Relaxed structures: Cu2AlBS4

The Al and Cu atoms of Cu2AlBS4 were arranged in different patterns on the sites that they share. All patterns used one cell of 16 atoms with 6 of these sites, and the atoms and the lattice relaxed.

Cu2AlBS4 (C2), relaxed in HSE06 (VASP):
{"group": "C2", "cell": {"a": 7.303, "b": 9.795, "c": 5.164, "beta": 134.98}, "sites": [["Al", "2a", 0, 0.5, 0], ["B", "2b", 0, 0.75, 0.5], ["Cu", "2a", 0, 0.0001, 0], ["Cu", "2b", 0, 0.2502, 0.5], ["S", "4c", 0.214, 0.6362, 0.4942], ["S", "4c", 0.2196, 0.8637, 0.9335]]}

Cu2AlBS4 (C2), relaxed in PBEsol (GPAW):
{"group": "C2", "cell": {"a": 7.193, "b": 9.859, "c": 5.087, "beta": 134.99}, "sites": [["Al", "2a", 0, 0.5, 0], ["B", "2b", 0, 0.75, 0.5], ["Cu", "2a", 0, 0, 0], ["Cu", "2b", 0, 0.25, 0.5], ["S", "4c", 0.2194, 0.863, 0.4979], ["S", "4c", 0.2214, 0.637, 0.9408]]}

Cu2AlBS4 (C2), relaxed in r2SCAN (VASP):
{"group": "C2", "cell": {"a": 7.244, "b": 9.838, "c": 5.122, "beta": 134.98}, "sites": [["Al", "2a", 0, 0.4999, 0], ["B", "2b", 0, 0.7499, 0.5], ["Cu", "2a", 0, 0.0002, 0], ["Cu", "2b", 0, 0.2501, 0.5], ["S", "4c", 0.2187, 0.6361, 0.9394], ["S", "4c", 0.2205, 0.8639, 0.5018]]}

Cu2AlBS4 (C2), relaxed in vdW-DF-cx (VASP):
{"group": "C2", "cell": {"a": 7.221, "b": 9.856, "c": 5.106, "beta": 134.99}, "sites": [["Al", "2a", 0, 0.5, 0], ["B", "2b", 0, 0.75, 0.5], ["Cu", "2a", 0, 0, 0], ["Cu", "2b", 0, 0.25, 0.5], ["S", "4c", 0.2199, 0.8634, 0.4992], ["S", "4c", 0.2207, 0.6366, 0.9407]]}

Cu2AlBS4 (Fmm2), relaxed in HSE06 (VASP):
{"group": "Fmm2", "cell": {"a": 7.037, "b": 7.038, "c": 10.533}, "sites": [["Al", "4a", 0, 0, 0.75], ["B", "4a", 0, 0, 0.25], ["Cu", "8b", 0.25, 0.25, 0], ["S", "8c", 0, 0.2205, 0.3615], ["S", "8d", 0.2207, 0, 0.1385]]}

Cu2AlBS4 (Fmm2), relaxed in PBEsol (GPAW):
{"group": "Fmm2", "cell": {"a": 7.059, "b": 7.061, "c": 10.229}, "sites": [["Al", "4a", 0, 0, 0.75], ["B", "4a", 0, 0, 0.25], ["Cu", "8b", 0.25, 0.25, 0], ["S", "8c", 0, 0.2198, 0.3647], ["S", "8d", 0.2197, 0, 0.1352]]}

Cu2AlBS4 (Fmm2), relaxed in r2SCAN (VASP):
{"group": "Fmm2", "cell": {"a": 7.053, "b": 7.053, "c": 10.358}, "sites": [["Al", "4a", 0, 0, 0.7499], ["B", "4a", 0, 0, 0.25], ["Cu", "8b", 0.25, 0.25, 0.0001], ["S", "8c", 0, 0.2215, 0.3637], ["S", "8d", 0.2214, 0, 0.1363]]}

Cu2AlBS4 (P1), relaxed in PBEsol (GPAW):
16
Lattice="-2.5174 2.5229 -5.0229 2.5267 -2.5348 -5.0337 -5.0399 -5.0534 -0.0008" pbc="T T T"
B 0.022 -2.589 -7.434
S -3.913 -3.669 -6.402
S -1.154 -1.424 -6.404
Cu -2.533 -7.556 -5.084
Cu -0.034 -5.031 -5.047
Cu -2.532 -2.547 -4.974
Al 0.016 -0.093 -5.02
S -1.402 -3.959 -3.656
S -3.618 -1.046 -3.666
S -1.384 1.163 -3.68
S -3.627 -6.229 -3.647
B -2.558 -4.989 -2.636
Al -4.915 -2.51 -2.505
Cu -0.061 -2.531 -2.507
S -3.59 -3.962 -1.372
S -1.41 -1.119 -1.356

Cu2AlBS4 (P1), relaxed in r2SCAN (VASP):
16
Lattice="-2.5319 2.5655 -5.0831 2.5372 -2.5171 -5.0616 -5.0663 -5.0798 0.0275" pbc="T T T"
B -0.04 -2.616 -7.416
S -3.907 -3.695 -6.427
S -1.154 -1.38 -6.432
Al 0.045 -0.045 -5.074
Cu -0.011 -5.038 -5.046
Cu -2.535 -2.531 -5.002
S -1.345 1.201 -3.756
S -3.657 -6.229 -3.657
S -1.413 -3.963 -3.665
S -3.648 -1.055 -3.662
B -2.624 -4.938 -2.69
Al -4.968 -2.519 -2.53
Cu -0.066 -2.525 -2.507
S -3.624 -3.946 -1.388
S -1.423 -1.11 -1.346
Cu -5.059 -5.043 -0.028

Cu2AlBS4 (Aem2), relaxed in PBEsol (GPAW):
{"group": "Aem2", "cell": {"a": 7.173, "b": 7.211, "c": 9.912}, "sites": [["Al", "4a", 0, 0, 0.0092], ["B", "4c", 0.2582, 0.25, 0.2501], ["Cu", "4b", 0.5, 0, 0.4932], ["Cu", "4c", 0.258, 0.25, 0.747], ["S", "4c", 0.025, 0.25, 0.3645], ["S", "4c", 0.4679, 0.25, 0.3617], ["S", "8d", 0.2555, 0.0299, 0.1372]]}

Cu2AlBS4 (Aem2), relaxed in r2SCAN (VASP):
{"group": "Aem2", "cell": {"a": 7.23, "b": 7.248, "c": 9.913}, "sites": [["Al", "4a", 0, 0, 0.009], ["B", "4c", 0.2579, 0.25, 0.2494], ["Cu", "4b", 0.5, 0, 0.4932], ["Cu", "4c", 0.2626, 0.25, 0.7469], ["S", "4c", 0.0235, 0.25, 0.3671], ["S", "4c", 0.4648, 0.25, 0.3614], ["S", "8d", 0.2527, 0.0301, 0.1364]]}

Cu2AlBS4 (Aem2), relaxed in vdW-DF-cx (VASP):
{"group": "Aem2", "cell": {"a": 7.2, "b": 7.237, "c": 9.916}, "sites": [["Al", "4a", 0, 0, 0.0093], ["B", "4c", 0.2584, 0.25, 0.25], ["Cu", "4b", 0.5, 0, 0.4928], ["Cu", "4c", 0.2594, 0.25, 0.7469], ["S", "4c", 0.0243, 0.25, 0.3655], ["S", "4c", 0.4673, 0.25, 0.3618], ["S", "8d", 0.2548, 0.0298, 0.1369]]}
